Relaxed structures from a DFT study of these cases:
- an O vacancy near the interface of amorphous SiO2 on amorphous InGaZnO4
- an O vacancy with added 2 H near the interface of amorphous SiO2 on amorphous InGaZnO4

They can include metastable forms and reference structures, such as a clean host or a free molecule. Learned potentials proposed many of the starting structures, and made any amorphous part.

A periodic cell (Ga20H2In20O149Si35Zn20, charge +4), relaxed in r2SCAN:
246
Lattice="11 0 0 0 11 0 0 0 26.3236" pbc="T T T"
Si 9.395 10.105 0.1
O 7.72 10.087 0.202
O 4.65 10.283 0.33
O 6.803 1.922 0.413
Zn 8.835 2.092 0.471
Zn 0.528 5.761 0.532
O 1.647 7.412 0.522
O 9.972 0.546 0.625
Ga 6.283 0.185 0.702
O 4.722 3.673 0.745
O 1.882 10.326 0.724
O 2.016 2.423 0.768
In 5.484 5.813 0.951
O 9.621 5.937 1.068
O 6.791 7.457 1.114
O 10.08 8.988 1.064
In 0.886 0.895 1.673
Ga 0.947 8.707 1.818
Zn 2.983 3.756 1.928
In 8.754 7.553 1.928
O 9.229 3.138 2.05
O 1.133 4.781 2.198
O 6.117 0.036 2.492
Zn 4.512 9.655 2.485
O 4.359 5.576 2.676
O 2.618 8.641 2.777
Ga 10.747 3.716 2.864
O 10.903 7.553 3.072
O 0.549 10.337 3.127
O 3.464 0.159 3.249
Zn 7.967 2.456 3.221
O 0.608 2.151 3.396
O 3.493 3.039 3.634
Zn 3.66 7.199 3.582
O 8.217 8.671 3.635
O 6.257 2.999 3.674
Ga 5.466 4.651 3.842
Zn 0.798 6.01 3.816
Zn 7.378 10.378 3.834
In 5.002 1.352 3.926
O 6.998 5.753 3.905
O 5.111 8.467 4.016
Ga 2.2 10.095 4.028
O 8.565 0.938 4.257
O 10.314 4.616 4.474
In 10.637 0.727 4.72
Zn 6.783 7.588 4.672
O 2.413 6.325 4.828
In 9.992 8.325 4.808
Ga 2.467 2.33 4.96
O 6.153 0.062 5.222
In 8.389 5.133 5.33
O 1.733 0.694 5.362
O 4.829 4.85 5.586
O 2.571 9.159 5.58
Zn 4.955 9.52 5.746
O 4.165 1.994 5.923
O 8.595 7.144 5.896
O 10.642 9.948 5.861
Ga 3.06 5.081 6.059
O 0.211 7.074 6.114
O 1.85 3.66 6.202
In 7.865 1.298 6.337
O 10.044 1.976 6.323
Zn 10.84 3.759 6.346
O 7.239 3.621 6.39
Ga 1.919 7.653 6.415
O 6.105 8.086 6.619
Ga 5.361 3.367 6.652
In 1.851 10.543 7.162
O 9.437 4.912 7.261
O 3.095 6.45 7.331
O 8.071 10.478 7.391
O 6.059 1.694 7.51
Ga 10.006 6.74 7.51
O 4.143 10.151 7.464
Ga 4.381 0.954 7.586
Zn 5.099 6.766 7.644
Ga 7.449 8.741 7.706
Zn 9.923 9.922 7.689
O 4.037 3.922 7.932
O 1.632 8.638 8.14
O 2.66 1.295 8.235
O 6.614 5.589 8.243
Ga 7.902 4.062 8.277
O 9.153 8.18 8.349
Zn 10.323 1.713 8.36
Ga 2.365 3.103 8.375
O 0.269 0.032 8.497
O 8.445 2.211 8.456
O 0.521 3.329 8.62
O 0.342 6.205 8.83
Ga 6.729 1.405 9.24
H 6.606 5.812 9.204
O 4.377 7.617 9.334
In 2.281 6.957 9.357
O 6.72 9.002 9.428
O 4.949 0.735 9.62
Ga 10.735 4.674 9.63
In 4.682 9.647 9.552
O 6.504 3.27 9.731
Zn 4.762 4.114 9.851
O 8.881 4.705 9.874
Zn 0.965 9.611 9.908
O 2.989 3.146 10.223
In 8.282 9.6 10.625
O 7.606 0.649 10.683
In 3.065 1.143 10.741
O 3.564 5.636 10.689
O 2.876 10.091 10.687
O 10.274 10.094 10.796
O 6.383 5.891 10.924
Ga 4.913 6.903 11.006
O 1.472 7.997 11.059
O 9.884 2.31 11.239
In 7.885 2.713 11.269
Ga 8.134 5.702 11.305
O 0.418 4.935 11.36
Zn 2.375 4.371 11.601
Ga 10.585 0.68 11.68
O 9.102 7.161 11.73
O 1.278 1.33 11.866
O 4.742 8.415 12.038
In 0.149 6.934 12.24
O 6.154 2.626 12.511
Zn 10.466 3.684 12.547
O 8.421 4.362 12.598
O 7.548 9.444 12.578
In 2.704 8.894 12.709
O 3.732 1.41 12.784
O 9.919 0.01 13.336
Zn 7.936 0.212 13.449
Si 5.219 1.578 13.35
O 2.085 6.798 13.364
Ga 5.78 9.215 13.428
O 5.963 0.152 13.489
O 2.242 4.058 13.475
Zn 8.56 8.031 13.473
O 10.47 8.368 13.676
In 1.851 1.703 13.849
O 1.381 10.209 13.783
O 10.886 2.571 14.088
O 0.095 5.448 14.143
Si 10.83 9.877 14.139
In 7.018 3.723 14.187
Si 1.891 5.449 14.25
O 8.241 1.986 14.28
O 4.102 9.332 14.398
O 6.785 8.001 14.492
O 5.251 2.441 14.765
O 6.235 5.411 14.842
Si 9.613 2.425 15.065
O 8.682 6.475 15.116
H 4.496 2.672 15.338
Si 9.928 5.439 15.333
Si 7.017 6.681 15.413
O 9.182 3.985 15.45
O 2.73 5.511 15.627
O 2.457 1.857 15.747
O 10.287 10 15.664
Si 4.144 9.69 16.01
O 5.413 10.675 16.214
O 9.903 1.505 16.332
O 10.843 5.767 16.559
O 2.807 10.394 16.571
O 7.92 10.854 16.617
Si 9.532 10.958 16.732
O 4.441 8.361 16.846
O 4.268 3.712 16.966
O 6.672 6.944 16.959
Si 2.533 0.932 17.067
Si 3.325 5.044 17.092
Si 6.483 0.241 17.285
O 6.249 1.856 17.404
Si 5.299 7.351 17.761
O 1.954 4.801 17.929
O 4.291 6.086 17.867
O 1.212 1.026 17.977
O 3.76 1.412 18.029
Si 4.886 2.566 17.973
Si 0.452 5.415 17.997
O 10.051 10.607 18.205
O 10.463 4.346 18.655
O 0.433 6.867 18.667
O 6.342 10.567 18.746
Si 0.052 0.607 19.012
O 5.787 8.022 19.16
O 10.108 1.852 19.424
O 5.257 3.217 19.392
Si 10.318 3.361 19.922
O 2.547 7.861 19.873
Si 5.803 9.518 19.853
Si 1.055 7.268 20.081
O 4.261 9.798 20.267
O 0.691 10.93 20.312
O 3.11 4.179 20.517
Si 4.683 3.926 20.715
O 0.684 3.368 20.781
O 9.043 3.895 20.775
O 0.138 8.391 20.772
O 5.366 5.381 20.944
O 1.117 5.936 20.983
Si 3.339 8.706 21.011
Si 1.726 4.477 21.272
O 6.611 9.662 21.252
Si 0.721 9.763 21.413
O 4.164 7.639 21.913
O 2.243 9.493 21.907
O 4.934 3.011 22.021
Si 5.116 6.372 22.198
Si 8.798 3.913 22.361
O 6.564 6.95 22.594
O 7.48 3.074 22.739
O 10.805 10.127 22.67
Si 6.684 10.344 22.744
O 6.002 0.812 22.786
O 1.981 4.446 22.862
O 9.008 8.113 22.86
Si 6.035 2.397 23.023
O 10.171 3.362 23.016
O 8.662 5.421 23.015
O 8.261 10.633 23.016
Si 8.02 6.902 23.248
Si 9.453 9.614 23.344
O 4.449 5.464 23.405
O 6.063 9.445 23.936
Si 2.999 4.974 23.98
O 5.633 2.741 24.574
Si 10.63 3.415 24.558
O 2.425 6.309 24.715
O 0.781 2.305 24.806
O 7.819 6.97 24.875
O 9.754 9.664 24.933
O 3.038 3.687 24.995
O 2.914 9.046 25.101
O 3.014 0.884 25.216
O 10.953 4.897 25.172
O 9.186 3.147 25.307
Si 2.264 2.333 25.471
In 6.328 8.382 25.61
In 8.764 5.236 25.677
Si 2.842 7.523 25.7
Si 3.105 10.425 25.957
Si 5.931 3.195 26.09
O 6.843 4.562 26.187
O 4.407 7.247 26.164

A periodic cell (Ga20H2In20O149Si35Zn20, charge +4), relaxed in r2SCAN:
246
Lattice="11 0 0 0 11 0 0 0 26.3236" pbc="T T T"
Si 9.376 10.148 0.131
O 7.702 10.108 0.212
O 4.636 10.282 0.31
O 6.741 1.926 0.41
Zn 0.502 5.769 0.53
O 1.63 7.423 0.539
Zn 8.755 2.157 0.642
Ga 6.256 0.196 0.719
O 9.931 0.591 0.676
O 1.98 2.425 0.746
O 4.644 3.738 0.662
O 1.872 10.33 0.739
In 5.466 5.828 0.926
O 9.597 5.96 1.057
O 6.757 7.486 1.134
O 10.058 9.023 1.093
In 0.865 0.906 1.674
Ga 0.948 8.72 1.832
Zn 2.961 3.78 1.872
In 8.728 7.57 1.919
O 9.154 3.158 2.227
O 1.104 4.787 2.189
Zn 4.502 9.644 2.508
O 6.087 10.967 2.502
O 4.339 5.612 2.642
O 2.631 8.646 2.801
Ga 10.733 3.726 2.894
O 10.924 7.554 3.073
O 0.558 10.341 3.14
O 6.114 3.019 3.176
O 3.47 0.175 3.252
O 0.617 2.16 3.417
Zn 7.901 2.569 3.525
O 3.432 3.074 3.575
Zn 3.663 7.182 3.594
O 8.207 8.655 3.66
Ga 5.448 4.622 3.761
Zn 0.834 6.009 3.811
Zn 7.377 10.384 3.83
In 5.004 1.409 3.869
O 6.989 5.74 3.896
Ga 2.215 10.118 4.037
O 5.114 8.451 4.064
O 8.576 0.89 4.259
O 10.345 4.651 4.504
In 10.632 0.717 4.711
Zn 6.777 7.548 4.651
In 10.002 8.316 4.796
Ga 2.434 2.351 4.893
O 2.432 6.303 4.866
O 6.149 0.105 5.257
In 8.377 5.098 5.324
O 1.742 0.7 5.364
O 4.827 4.862 5.502
O 2.603 9.19 5.601
O 7.296 3.28 5.674
Zn 4.998 9.494 5.745
O 4.202 2.088 5.811
O 8.632 7.11 5.914
O 10.617 9.946 5.867
Ga 3.091 5.016 6.118
O 0.242 7.11 6.116
O 1.81 3.637 6.181
In 7.844 1.278 6.333
O 10.06 1.947 6.335
Zn 10.816 3.74 6.298
Ga 1.975 7.637 6.352
Ga 5.599 3.583 6.657
O 6.148 8.039 6.688
In 1.87 10.575 7.161
Ga 4.426 1.048 7.328
O 9.388 4.881 7.282
O 3.155 6.481 7.32
O 4.265 10.231 7.437
Ga 10.012 6.723 7.461
O 8.06 10.519 7.514
O 6.023 1.9 7.607
Zn 5.215 6.606 7.636
Ga 7.5 8.75 7.707
Zn 9.953 9.93 7.692
O 3.911 3.972 7.836
O 6.433 4.979 7.759
O 1.678 8.688 8.144
O 2.777 1.273 8.217
Zn 10.296 1.728 8.326
Ga 2.353 3.058 8.347
O 9.192 8.172 8.343
O 8.408 2.285 8.424
O 0.285 0.065 8.508
Ga 7.948 4.122 8.481
O 0.534 3.284 8.665
O 0.395 6.2 8.771
Ga 6.745 1.513 9.325
In 2.317 6.989 9.276
O 4.405 7.664 9.302
O 6.799 8.904 9.492
In 4.718 9.707 9.472
Zn 4.817 4.066 9.645
Ga 10.836 4.691 9.628
O 5.085 0.71 9.823
O 6.597 3.359 9.936
O 8.992 4.784 9.919
Zn 1.027 9.609 9.89
H 6.914 7.429 10.102
O 3.061 3.123 10.203
O 6.7 6.564 10.596
In 8.339 9.691 10.637
O 7.733 0.715 10.712
O 3.835 5.562 10.669
O 2.893 10.108 10.703
In 3.161 1.152 10.774
O 10.355 10.086 10.814
Ga 4.924 6.974 10.962
O 1.564 7.95 11.047
O 9.931 2.352 11.302
O 0.611 4.928 11.312
Ga 8.224 5.742 11.309
In 7.926 2.7 11.518
Zn 2.626 4.404 11.6
Ga 10.618 0.687 11.658
O 9.238 7.145 11.771
O 1.295 1.446 11.911
O 4.778 8.39 12.091
In 0.25 6.887 12.258
Zn 0.209 3.365 12.408
O 6.081 2.532 12.585
O 8.017 4.505 12.603
O 7.6 9.412 12.579
In 2.757 8.882 12.704
O 3.734 1.199 12.876
O 9.96 0.001 13.325
Si 5.212 1.466 13.438
O 2.266 4.083 13.431
O 2.178 6.814 13.385
Zn 7.98 0.168 13.481
Zn 8.621 7.995 13.476
Ga 5.817 9.173 13.477
O 6.027 0.079 13.6
O 10.543 8.354 13.696
O 1.404 10.216 13.809
In 1.888 1.393 13.966
O 8.299 2.033 14.119
O 0.021 2.506 14.137
O 0.168 5.481 14.136
Si 10.839 9.865 14.152
In 6.91 3.7 14.259
Si 1.949 5.456 14.257
O 4.106 9.312 14.433
O 6.817 7.942 14.479
O 5.2 2.359 14.836
Si 9.653 2.438 14.978
O 6.237 5.379 15.036
O 8.723 6.476 15.123
O 9.216 3.986 15.349
Si 9.974 5.431 15.296
H 4.42 2.514 15.408
Si 7.065 6.671 15.47
O 2.786 5.476 15.632
O 10.29 10.018 15.667
O 2.552 1.812 15.802
Si 4.138 9.657 16.052
O 9.836 1.526 16.276
O 5.385 10.664 16.26
O 10.867 5.707 16.547
O 2.796 10.356 16.623
O 7.899 10.844 16.581
Si 9.508 10.985 16.715
O 4.449 8.331 16.878
O 4.259 3.67 17.024
O 6.743 7.024 17.004
Si 2.561 0.899 17.141
Si 3.36 5.029 17.117
Si 6.482 0.222 17.306
O 6.253 1.835 17.436
Si 5.339 7.345 17.795
O 1.978 4.834 17.945
O 4.364 6.051 17.871
O 1.204 1.032 17.987
Si 4.896 2.54 18.031
Si 0.472 5.44 18.002
O 3.779 1.37 18.112
O 10.017 10.657 18.194
O 0.457 6.928 18.599
O 10.48 4.404 18.705
O 6.38 10.538 18.76
Si 0.024 0.64 19.018
O 5.792 8.009 19.204
O 10.093 1.901 19.406
O 5.284 3.202 19.437
Si 10.306 3.396 19.95
O 2.557 7.891 19.855
Si 5.822 9.511 19.883
Si 1.061 7.299 20.033
O 4.28 9.811 20.28
O 0.64 10.951 20.319
O 3.091 4.15 20.488
Si 4.661 3.921 20.737
O 0.138 8.4 20.749
O 0.661 3.366 20.823
O 9.03 3.923 20.801
O 1.109 5.933 20.883
O 5.326 5.382 20.964
Si 3.338 8.725 21.011
Si 1.718 4.491 21.247
O 6.633 9.665 21.271
Si 0.702 9.772 21.411
O 4.143 7.649 21.92
O 2.233 9.52 21.886
O 4.876 3.009 22.047
Si 5.097 6.382 22.216
Si 8.763 3.929 22.387
O 6.552 6.957 22.586
O 7.425 3.112 22.73
O 10.799 10.113 22.68
O 5.995 0.822 22.776
O 1.967 4.528 22.83
Si 6.687 10.359 22.761
O 8.992 8.128 22.909
Si 5.999 2.404 23.033
O 8.262 10.655 23.038
O 10.1 3.334 23.066
O 8.645 5.436 23.053
Si 7.993 6.919 23.278
O 4.435 5.485 23.431
Si 9.447 9.631 23.38
O 6.058 9.454 23.936
Si 2.976 4.985 23.982
O 5.599 2.745 24.574
Si 10.576 3.377 24.606
O 2.4 6.3 24.749
O 0.738 2.269 24.798
O 2.986 3.662 24.942
O 7.769 6.978 24.899
O 9.76 9.715 24.964
O 2.876 9.049 25.099
O 2.985 0.874 25.205
O 10.924 4.87 25.185
O 9.162 3.118 25.404
Si 2.224 2.317 25.45
In 6.297 8.419 25.634
In 8.738 5.232 25.679
Si 2.82 7.531 25.712
Si 3.086 10.424 25.957
Si 5.889 3.205 26.09
O 6.826 4.557 26.194
O 4.39 7.274 26.158

A periodic cell (Ga20H2In20O149Si35Zn20, charge +2), relaxed in r2SCAN:
246
Lattice="11 0 0 0 11 0 0 0 26.3236" pbc="T T T"
O 6.89 4.54 0.001
Si 9.36 10.101 0.082
O 7.66 9.981 0.164
O 4.703 10.281 0.234
O 6.737 1.901 0.425
O 9.802 0.557 0.492
Zn 8.864 2.15 0.61
O 4.651 3.761 0.594
Zn 0.485 5.79 0.575
O 1.595 7.462 0.556
Ga 6.311 0.157 0.727
O 2.106 2.506 0.741
O 2.025 10.389 0.831
In 5.462 5.81 0.944
O 9.588 6.008 1.049
O 10.054 9.038 1.13
O 6.721 7.471 1.181
Zn 3.045 3.912 1.914
In 8.716 7.596 1.944
Ga 0.95 8.793 1.87
In 1.878 1.02 2.191
O 9.183 3.176 2.219
O 1.129 4.776 2.219
O 6.107 10.861 2.512
Zn 4.61 9.458 2.602
O 4.356 5.466 2.693
Ga 10.779 3.66 2.922
O 2.693 8.518 2.857
O 10.962 7.56 3.107
O 6.103 2.944 3.188
O 0.737 10.339 3.179
O 3.513 10.987 3.298
O 3.256 2.601 3.373
Zn 7.929 2.503 3.468
O 0.649 2.148 3.558
Zn 3.706 7.061 3.71
O 8.218 8.619 3.715
Ga 5.609 4.597 3.802
In 5.048 1.298 3.909
O 7.086 5.704 3.933
Zn 0.852 6 3.862
Zn 7.406 10.346 3.903
O 5.172 8.311 4.181
Ga 2.272 9.897 4.172
O 8.603 0.86 4.279
O 10.401 4.618 4.526
In 10.685 0.645 4.721
Zn 6.867 7.486 4.828
In 10.006 8.246 4.843
O 2.451 6.234 4.939
Ga 2.491 2.307 5.025
O 6.128 0.015 5.295
O 1.849 0.614 5.435
In 8.448 5.015 5.395
O 4.838 4.735 5.476
O 7.317 3.223 5.652
O 2.745 9.07 5.734
O 4.281 2.071 5.815
O 10.742 9.867 5.835
O 8.638 7.032 5.932
Zn 5.02 9.376 5.89
O 1.908 3.615 6.25
O 0.229 7.054 6.163
O 10.129 1.943 6.328
Zn 10.91 3.736 6.329
Ga 3.185 5.041 6.254
In 7.926 1.302 6.368
Ga 1.944 7.579 6.498
Ga 5.678 3.582 6.72
O 6.238 8.034 6.856
O 9.462 4.817 7.329
In 2.033 10.547 7.269
O 8.278 10.517 7.335
Ga 4.531 1.068 7.357
O 3.036 6.42 7.462
Ga 10.018 6.686 7.55
O 4.332 10.265 7.558
O 6.129 1.863 7.714
O 6.609 4.941 7.706
Zn 10.117 9.867 7.696
Ga 7.55 8.905 7.811
O 4.04 3.958 7.892
Zn 5.694 6.677 8.182
O 1.605 8.678 8.201
O 2.897 1.308 8.273
Zn 10.403 1.72 8.308
Ga 2.442 3.083 8.421
O 9.211 8.184 8.374
O 0.395 0.088 8.483
O 8.511 2.237 8.507
Ga 8.018 4.073 8.596
O 0.611 3.295 8.725
O 0.356 6.206 8.848
O 4.362 7.811 9.338
In 2.289 7.006 9.393
Ga 6.931 1.513 9.509
O 6.848 9.313 9.495
In 4.78 9.816 9.645
Zn 4.889 4.136 9.747
Ga 10.832 4.673 9.71
O 6.677 3.367 10.004
O 8.989 4.899 9.972
Zn 0.981 9.667 9.986
O 5.191 0.823 10.12
O 6.443 6.383 10.193
O 3.146 3.131 10.261
O 3.688 5.672 10.617
O 2.88 10.128 10.713
O 10.282 10.28 10.714
In 8.418 9.432 10.826
In 3.033 1.167 10.867
O 7.882 0.818 11.033
Ga 4.92 7.03 10.956
Ga 7.955 5.948 11.124
O 1.439 8.011 11.145
O 0.668 5.009 11.32
H 5.562 1.671 11.4
O 9.893 2.683 11.432
Ga 10.408 0.904 11.622
Zn 2.542 4.41 11.567
O 9.01 7.356 11.632
O 1.186 1.415 11.886
In 7.875 2.933 11.878
O 4.759 8.447 12.119
O 5.728 2.243 12.222
In 0.147 6.871 12.338
O 7.353 4.868 12.505
Zn 10.992 3.757 12.731
In 2.707 8.902 12.74
O 7.479 9.409 12.717
O 3.576 1.065 13.001
O 9.887 0.013 13.25
Zn 7.85 0.278 13.214
O 2.226 6.837 13.447
Si 5.051 1.45 13.52
O 2.244 4.147 13.465
In 5.502 4.903 13.591
O 10.257 5.432 13.612
Zn 8.49 7.911 13.577
Ga 5.748 9.178 13.605
O 10.402 8.364 13.655
O 5.913 0.118 13.797
O 1.316 10.184 13.815
O 8.212 2.094 13.858
In 1.679 1.394 13.965
Si 2.931 5.505 14.043
Si 10.73 9.882 14.086
O 10.878 2.517 14.222
O 5.148 2.727 14.531
O 6.666 7.775 14.492
O 4.021 9.195 14.531
Si 9.399 2.474 14.924
Si 9.771 5.378 15.162
H 4.756 2.833 15.422
O 6.326 5.27 15.406
O 8.675 6.586 15.393
O 9.064 3.965 15.457
O 3.265 5.568 15.612
O 10.22 10.021 15.619
Si 7.028 6.659 15.662
O 2.494 1.729 15.767
O 0.054 5.543 16.123
Si 3.994 9.533 16.148
O 9.493 1.48 16.183
O 5.265 10.498 16.369
O 7.785 10.605 16.596
Si 9.367 10.938 16.646
O 2.672 10.287 16.687
O 4.349 3.573 16.99
O 4.242 8.217 17.028
Si 2.482 0.864 17.117
Si 3.535 4.98 17.11
O 6.687 7.216 17.134
Si 6.418 0.074 17.327
O 6.205 1.688 17.401
O 2.05 4.78 17.729
Si 0.537 5.383 17.655
Si 5.267 7.335 17.921
O 1.125 1.056 17.959
Si 4.887 2.42 18.019
O 4.469 5.926 18.034
O 3.702 1.323 18.104
O 9.916 10.697 18.135
O 0.53 6.881 18.268
O 10.529 4.433 18.489
O 6.343 10.493 18.828
Si 10.917 0.676 18.954
O 10.034 1.977 19.327
O 5.676 7.995 19.346
O 5.27 3.085 19.431
O 2.532 7.962 19.636
Si 1.05 7.302 19.729
Si 10.314 3.49 19.79
Si 5.76 9.514 19.966
O 0.484 10.97 20.278
O 0.062 8.375 20.426
O 4.223 9.85 20.357
O 3.101 4.11 20.467
O 1.155 5.978 20.64
O 0.653 3.438 20.691
Si 4.669 3.856 20.71
O 9.088 4.045 20.711
O 5.333 5.321 20.919
Si 3.241 8.694 20.906
Si 1.71 4.553 21.138
Si 0.56 9.69 21.25
O 6.598 9.682 21.329
O 4.007 7.56 21.784
O 2.076 9.412 21.762
O 4.9 2.978 22.042
Si 5.021 6.353 22.129
Si 8.787 3.927 22.295
O 6.452 6.965 22.521
O 7.49 3.008 22.557
O 10.678 9.942 22.555
O 1.888 4.678 22.735
Si 6.635 10.331 22.833
O 5.979 0.808 22.877
O 8.892 8.039 22.862
Si 6.055 2.404 23.013
O 10.128 3.389 23.02
O 8.527 5.388 23.013
Si 7.869 6.862 23.247
O 8.209 10.579 23.154
O 4.374 5.484 23.364
Si 9.386 9.509 23.379
Si 2.915 5.008 23.925
O 5.952 9.386 23.934
O 5.741 2.86 24.543
Si 10.56 3.411 24.584
O 0.719 2.308 24.82
O 2.961 3.644 24.816
O 2.39 6.299 24.773
O 7.639 6.914 24.867
O 9.755 9.502 24.95
O 2.858 9.053 25.116
O 2.981 0.882 25.191
O 10.913 4.898 25.188
O 9.126 3.16 25.346
Si 2.219 2.329 25.444
In 8.736 5.258 25.681
Si 2.79 7.538 25.739
In 6.243 8.417 25.669
Si 3.134 10.434 25.952
Si 5.947 3.208 26.104
O 4.35 7.266 26.218

A periodic cell (Ga20H2In20O149Si35Zn20, charge +2), relaxed in r2SCAN:
246
Lattice="11 0 0 0 11 0 0 0 26.3236" pbc="T T T"
Si 9.339 10.127 0.095
O 7.644 9.997 0.19
O 4.742 10.317 0.16
O 9.777 0.592 0.467
O 6.747 1.934 0.454
Zn 0.482 5.837 0.543
O 1.587 7.516 0.534
Zn 8.871 2.196 0.635
O 4.661 3.784 0.613
Ga 6.312 0.193 0.738
O 2.18 2.535 0.766
In 5.431 5.836 0.902
O 2.083 10.434 0.862
O 9.579 6.088 0.984
O 6.643 7.526 1.179
O 10.047 9.091 1.164
In 8.65 7.633 1.874
Ga 0.963 8.819 1.862
Zn 3.068 3.924 1.969
In 1.966 1.054 2.23
O 9.146 3.328 2.178
O 1.153 4.818 2.177
O 6.114 10.86 2.521
O 4.376 5.487 2.699
Zn 4.686 9.45 2.663
O 2.8 8.525 2.83
Ga 10.789 3.698 2.852
O 0.046 7.599 3.113
O 6.071 2.938 3.192
O 0.79 10.304 3.223
O 3.574 0.001 3.381
O 0.564 2.119 3.369
O 3.236 2.614 3.477
Zn 7.938 2.627 3.457
Zn 3.763 7.073 3.734
O 8.22 8.62 3.655
Ga 5.647 4.618 3.781
Zn 0.92 6.027 3.815
Zn 7.535 10.395 3.814
O 7.112 5.73 3.917
In 5.124 1.285 4.018
O 8.641 0.959 4.187
Ga 2.339 9.854 4.154
O 5.202 8.328 4.292
O 10.486 4.661 4.484
In 10.722 0.693 4.646
Zn 6.923 7.51 4.835
In 10.017 8.302 4.792
O 2.487 6.255 4.956
Ga 2.632 2.26 5.183
O 6.335 0.001 5.301
In 8.527 5.052 5.368
O 1.791 0.643 5.482
O 7.434 3.271 5.543
O 4.881 4.704 5.474
O 2.657 9.094 5.763
O 10.165 10.053 5.819
O 8.662 7.052 5.886
Zn 5.181 9.454 5.943
O 4.329 1.953 5.951
Ga 3.246 5.081 6.242
O 0.23 7.197 6.163
In 8.046 1.306 6.284
O 10.228 2.01 6.253
O 2.006 3.626 6.345
Zn 10.988 3.805 6.253
Ga 1.954 7.589 6.545
Ga 5.807 3.612 6.698
O 6.319 8.101 6.971
O 9.6 4.879 7.316
In 2.155 10.6 7.306
O 2.926 6.354 7.519
Ga 10.018 6.773 7.52
O 4.346 10.294 7.529
O 6.323 1.979 7.553
Ga 4.704 1.113 7.691
O 6.759 4.975 7.669
Zn 10.04 10.037 7.751
O 8.025 10.8 7.888
O 4.218 4.016 7.952
Ga 7.553 8.971 8.015
Zn 10.617 1.847 8.226
Zn 5.781 6.628 8.202
O 9.261 8.307 8.297
O 1.679 8.728 8.253
O 0.45 0.134 8.45
O 2.931 1.402 8.387
O 8.745 2.3 8.407
Ga 2.568 3.229 8.409
Ga 8.108 4.044 8.607
O 0.75 3.4 8.822
O 0.308 6.372 8.917
Ga 7.301 1.267 9.235
O 4.416 7.687 9.301
In 2.26 7.067 9.463
O 5.383 0.723 9.613
In 4.839 9.7 9.618
Ga 10.82 4.782 9.669
O 6.853 8.954 9.743
Zn 5.164 4.004 9.779
O 6.88 3.165 9.919
O 8.984 4.99 9.949
Zn 0.942 9.654 9.944
O 3.339 3.229 10.29
O 6.193 5.92 10.356
O 2.931 10.197 10.564
In 2.909 1.24 10.724
O 10.294 10.228 10.73
O 7.948 0.639 10.896
O 3.311 5.97 10.982
Ga 4.851 6.986 10.994
H 5.579 1.374 11.07
In 8.377 9.493 11.067
Ga 7.858 5.752 11.244
O 0.583 5.027 11.346
O 1.461 8.146 11.303
O 9.764 2.621 11.417
Ga 10.354 0.874 11.627
Zn 2.416 4.315 11.554
O 8.865 7.235 11.728
O 1.139 1.469 11.806
O 5.618 1.92 11.914
In 7.737 2.621 11.879
O 4.766 8.526 12.019
In 0.064 6.931 12.304
H 2.698 6.517 12.434
O 7.322 4.579 12.567
In 2.765 9.39 12.641
Zn 10.728 3.798 12.657
O 3.492 0.778 12.862
O 7.568 9.341 13.001
O 9.81 10.99 13.249
Si 4.988 1.28 13.338
O 2.36 6.516 13.371
O 2.254 3.867 13.46
O 10.235 5.488 13.638
Ga 5.716 9.037 13.602
Zn 8.504 7.772 13.684
O 10.431 8.384 13.678
O 5.84 10.955 13.684
In 5.546 4.457 13.825
O 1.276 10.337 13.806
Zn 7.821 0.105 13.869
In 1.712 1.635 13.912
O 8.135 2.007 13.965
O 10.783 2.548 14.129
Si 3.067 5.155 14.085
Si 10.73 9.921 14.088
O 5.09 2.482 14.338
O 6.457 7.513 14.401
O 3.95 9.136 14.48
Si 9.369 2.489 14.935
Si 9.731 5.397 15.18
O 9.029 3.982 15.448
O 8.591 6.59 15.377
O 6.367 5.088 15.562
O 10.217 10.048 15.627
O 3.094 5.476 15.652
Si 6.919 6.554 15.655
O 2.224 1.82 15.828
Si 3.937 9.538 16.088
O 9.57 1.529 16.212
O 10.976 5.594 16.169
O 5.26 10.448 16.278
O 7.769 10.713 16.392
O 2.627 10.333 16.568
Si 9.37 10.986 16.638
O 4.148 8.249 17.015
Si 2.392 0.873 17.099
O 4.252 3.596 17.068
O 6.579 7.231 17.073
Si 6.388 0.086 17.223
Si 3.425 4.961 17.168
O 6.161 1.68 17.356
Si 0.453 5.426 17.703
O 1.946 4.795 17.816
Si 5.175 7.354 17.891
O 3.665 1.282 18.039
Si 4.834 2.403 17.976
O 4.355 5.969 18.033
O 1.092 0.935 18.051
O 9.791 10.723 18.158
O 0.471 6.93 18.302
O 10.414 4.497 18.521
O 6.408 10.438 18.701
Si 10.826 0.67 18.999
O 9.984 2.012 19.317
O 5.644 8.001 19.307
O 5.245 2.994 19.43
O 2.522 8.035 19.595
Si 1.067 7.329 19.739
Si 10.247 3.521 19.803
Si 5.789 9.53 19.886
O 4.26 9.904 20.284
O 0.298 10.977 20.365
O 3.07 3.998 20.47
O 0.083 8.362 20.497
O 1.248 5.991 20.614
O 0.595 3.477 20.684
Si 4.65 3.804 20.688
O 9.037 4.061 20.754
Si 3.266 8.762 20.848
O 5.254 5.305 20.86
Si 1.707 4.538 21.122
O 6.633 9.719 21.245
Si 0.56 9.695 21.298
O 4.023 7.611 21.72
O 2.12 9.511 21.708
O 4.92 2.987 22.055
Si 4.996 6.364 22.059
Si 8.781 3.931 22.343
O 6.458 6.923 22.43
O 7.5 3.002 22.622
O 1.872 4.675 22.723
O 10.755 9.861 22.667
Si 6.675 10.332 22.766
O 6.003 0.8 22.866
O 8.878 8.023 22.869
Si 6.055 2.395 23.03
O 10.14 3.399 23.038
O 8.516 5.385 23.09
O 8.253 10.576 23.086
Si 7.826 6.868 23.244
O 4.345 5.535 23.321
Si 9.391 9.483 23.395
O 6.008 9.35 23.845
Si 2.895 5.054 23.9
O 5.716 2.83 24.564
Si 10.575 3.438 24.601
O 2.357 6.36 24.726
O 2.963 3.714 24.831
O 0.739 2.35 24.867
O 7.556 6.938 24.858
O 9.696 9.477 24.979
O 2.846 9.111 25.104
O 2.994 0.931 25.189
O 10.919 4.936 25.179
O 9.14 3.19 25.36
Si 2.249 2.384 25.465
In 8.723 5.288 25.634
In 6.193 8.474 25.643
Si 2.769 7.586 25.703
Si 3.152 10.483 25.943
Si 5.949 3.224 26.11
O 4.325 7.292 26.172
O 6.88 4.57 26.295
